Relaxed structures: P4/mbm KAlF4(001) on R-3 BaSnF6(10-10)

2 cells of KAlF4(001) on 1 of BaSnF6(10-10), with [110] along [0001]; the film is strained by +3.9% and +3.9% in the plane and −1.3% along its normal. The learned potential PET-MAD placed the film on the substrate, for up to three pairs of terminations. DFT then relaxed up to 6 Å on each side of the interface, with the rest of the substrate held and the rest of the film rigid, and the same atoms of each slab alone.

The interface (12 Al, 9 Ba, 102 F, 12 K and 9 Sn atoms), relaxed in r2SCAN+rVV10:
144
Lattice="7.3183 0 0 0 7.32 0 0 0 53.76" pbc="T T F"
F 4.751 7.032 7.443
F 0.139 1.068 7.798
F 0.073 5.905 8.518
Sn 6.116 0.057 8.819
Ba 2.408 7.28 9.029
F 4.872 1.552 9.298
F 7.182 3.288 9.624
F 2.455 4.726 9.848
F 4.919 6.193 9.926
F 7.251 0.455 10.421
F 2.405 2.183 10.5
Sn 1.196 3.681 10.985
Ba 4.909 3.658 11.064
F 0.045 5.209 11.473
F 2.436 6.918 11.692
F 4.852 1.095 12.073
F 0.043 2.609 12.194
F 2.478 4.051 12.45
F 4.881 5.833 12.777
Ba 7.302 0.028 13.143
Sn 3.655 0.002 13.2
F 2.428 1.502 13.577
F 4.867 3.245 13.808
F 0.012 4.747 14.196
F 2.428 6.233 14.296
F 4.891 0.415 14.684
F 0.012 2.158 14.915
Ba 2.439 3.66 15.303
Sn 6.099 3.66 15.303
F 4.867 5.162 15.69
F 7.307 6.905 15.921
F 2.451 1.087 16.309
F 4.867 2.573 16.409
F 0.012 4.075 16.797
F 2.451 5.818 17.028
Sn 1.22 0 17.416
Ba 4.879 0 17.416
F 7.307 1.502 17.803
F 2.428 3.245 18.034
F 4.891 4.747 18.422
F 7.307 6.233 18.522
F 2.451 0.415 18.91
F 4.891 2.158 19.141
Ba 0 3.66 19.529
Sn 3.659 3.66 19.529
F 2.428 5.162 19.916
F 4.867 6.905 20.147
F 0.012 1.087 20.535
F 2.428 2.573 20.636
F 4.891 4.075 21.023
F 0.001 5.824 21.269
Sn 6.096 0.006 21.631
Ba 2.445 7.303 21.673
F 4.876 1.501 22.03
F 7.278 3.281 22.377
F 2.393 4.721 22.633
F 4.893 6.233 22.748
F 7.304 0.408 23.149
F 2.391 2.12 23.355
Ba 4.85 3.673 23.745
Sn 1.243 3.647 23.839
F 0.038 5.142 24.347
F 2.491 6.868 24.389
F 4.83 1.136 24.821
F 7.316 2.59 24.979
F 2.575 4.045 25.197
F 4.892 5.796 25.52
Ba 0.043 0.057 25.824
Sn 3.652 7.291 25.953
F 2.383 1.43 26.276
F 2.346 6.25 26.998
F 5.038 0.408 27.287
K 1.881 5.236 29.519
K 5.436 1.619 29.618
F 0.008 7.092 30.035
F 7.305 3.44 30.06
F 3.683 3.462 30.084
F 3.658 7.07 30.075
F 5.493 0.028 31.823
F 0.221 1.604 31.812
F 3.445 1.606 31.816
Al 0.004 3.438 31.813
Al 3.66 3.438 31.833
F 1.832 3.695 31.818
F 7.097 5.267 31.825
F 1.829 6.833 31.825
Al 0.005 7.092 31.8
Al 3.658 7.092 31.823
F 5.492 3.181 31.863
F 3.885 5.265 31.88
F 0.022 3.434 33.57
F 3.639 3.412 33.587
F 0.002 7.099 33.561
F 3.657 7.121 33.578
K 1.833 1.613 34.857
K 5.492 1.613 34.859
K 1.833 5.273 34.859
K 5.492 5.273 34.857
F 0.006 3.442 36.129
F 3.666 3.451 36.129
F 0.007 7.111 36.129
F 3.665 7.102 36.129
F 5.495 0.124 37.879
F 0.346 1.617 37.885
F 3.327 1.616 37.874
F 5.495 3.107 37.88
Al 0.006 3.446 37.88
Al 3.665 3.447 37.88
F 1.835 3.784 37.879
F 4.005 5.277 37.885
F 6.986 5.276 37.874
F 1.836 6.767 37.88
Al 0.006 7.107 37.88
Al 3.665 7.106 37.88
F 0.005 3.45 39.631
F 3.663 3.442 39.631
F 0.004 7.102 39.631
F 3.664 7.11 39.631
K 1.833 1.613 40.901
K 5.492 1.613 40.903
K 1.833 5.273 40.903
K 5.492 5.273 40.901
F 0.016 3.432 42.193
F 3.665 3.436 42.194
F 0.006 7.096 42.194
F 3.675 7.092 42.193
F 0.266 1.604 43.944
F 3.406 1.603 43.94
F 5.497 3.208 43.935
Al 0.008 3.434 43.95
F 1.837 3.656 43.946
F 3.925 5.264 43.944
F 7.065 5.263 43.94
F 1.837 6.868 43.935
Al 3.667 7.094 43.95
F 5.496 7.316 43.946
Al 3.667 3.434 43.951
Al 0.008 7.094 43.951
F 0.004 3.435 45.707
F 3.667 3.434 45.708
F 0.008 7.094 45.708
F 3.663 7.095 45.707
K 1.836 1.606 46.252
K 5.495 5.266 46.252

The strained slab of P4/mbm KAlF4(001) alone (12 Al, 48 F and 12 K atoms), relaxed in r2SCAN+rVV10:
72
Lattice="7.3183 0 0 0 7.32 0 0 0 30.24" pbc="T T F"
K 5.486 1.624 6.785
K 1.827 5.284 6.786
F 3.651 3.447 7.298
F 7.312 3.458 7.299
F 3.65 7.121 7.299
F 7.313 7.11 7.298
F 5.482 0.059 9.062
F 0.219 1.624 9.061
F 3.426 1.624 9.075
F 5.483 3.19 9.062
Al 3.653 3.454 9.051
Al 7.312 3.454 9.051
F 1.823 3.718 9.062
F 3.877 5.284 9.058
F 7.085 5.284 9.072
F 1.823 6.851 9.063
Al 3.653 7.115 9.051
Al 7.312 7.114 9.051
F 3.654 3.462 10.807
F 7.313 3.45 10.807
F 3.656 7.108 10.807
F 7.312 7.12 10.807
K 1.837 1.618 12.095
K 5.496 1.618 12.097
K 1.837 5.278 12.097
K 5.496 5.278 12.095
F 0.01 3.447 13.367
F 3.669 3.456 13.367
F 0.01 7.116 13.367
F 3.669 7.107 13.367
F 5.498 0.129 15.117
F 0.349 1.622 15.123
F 3.33 1.621 15.112
F 5.498 3.112 15.118
Al 0.01 3.451 15.118
Al 3.668 3.452 15.117
F 1.839 3.789 15.117
F 4.008 5.282 15.123
F 6.99 5.281 15.112
F 1.839 6.772 15.118
Al 0.009 7.112 15.117
Al 3.669 7.111 15.118
F 3.667 3.447 16.868
F 0.009 3.455 16.868
F 0.008 7.107 16.868
F 3.668 7.115 16.868
K 1.837 1.618 18.139
K 5.496 1.618 18.14
K 1.837 5.278 18.14
K 5.496 5.278 18.139
F 0.02 3.437 19.431
F 3.669 3.441 19.432
F 0.01 7.101 19.432
F 3.679 7.097 19.431
F 5.5 0.001 21.183
F 0.27 1.609 21.182
F 3.409 1.608 21.178
F 5.5 3.213 21.172
Al 0.011 3.439 21.187
Al 3.671 3.439 21.189
F 1.841 3.661 21.183
F 3.929 5.269 21.182
F 7.068 5.268 21.178
F 1.841 6.873 21.172
Al 0.011 7.099 21.189
Al 3.671 7.099 21.187
F 0.008 3.441 22.944
F 3.671 3.439 22.946
F 0.012 7.099 22.946
F 3.667 7.101 22.944
K 1.84 1.611 23.49
K 5.499 5.271 23.49
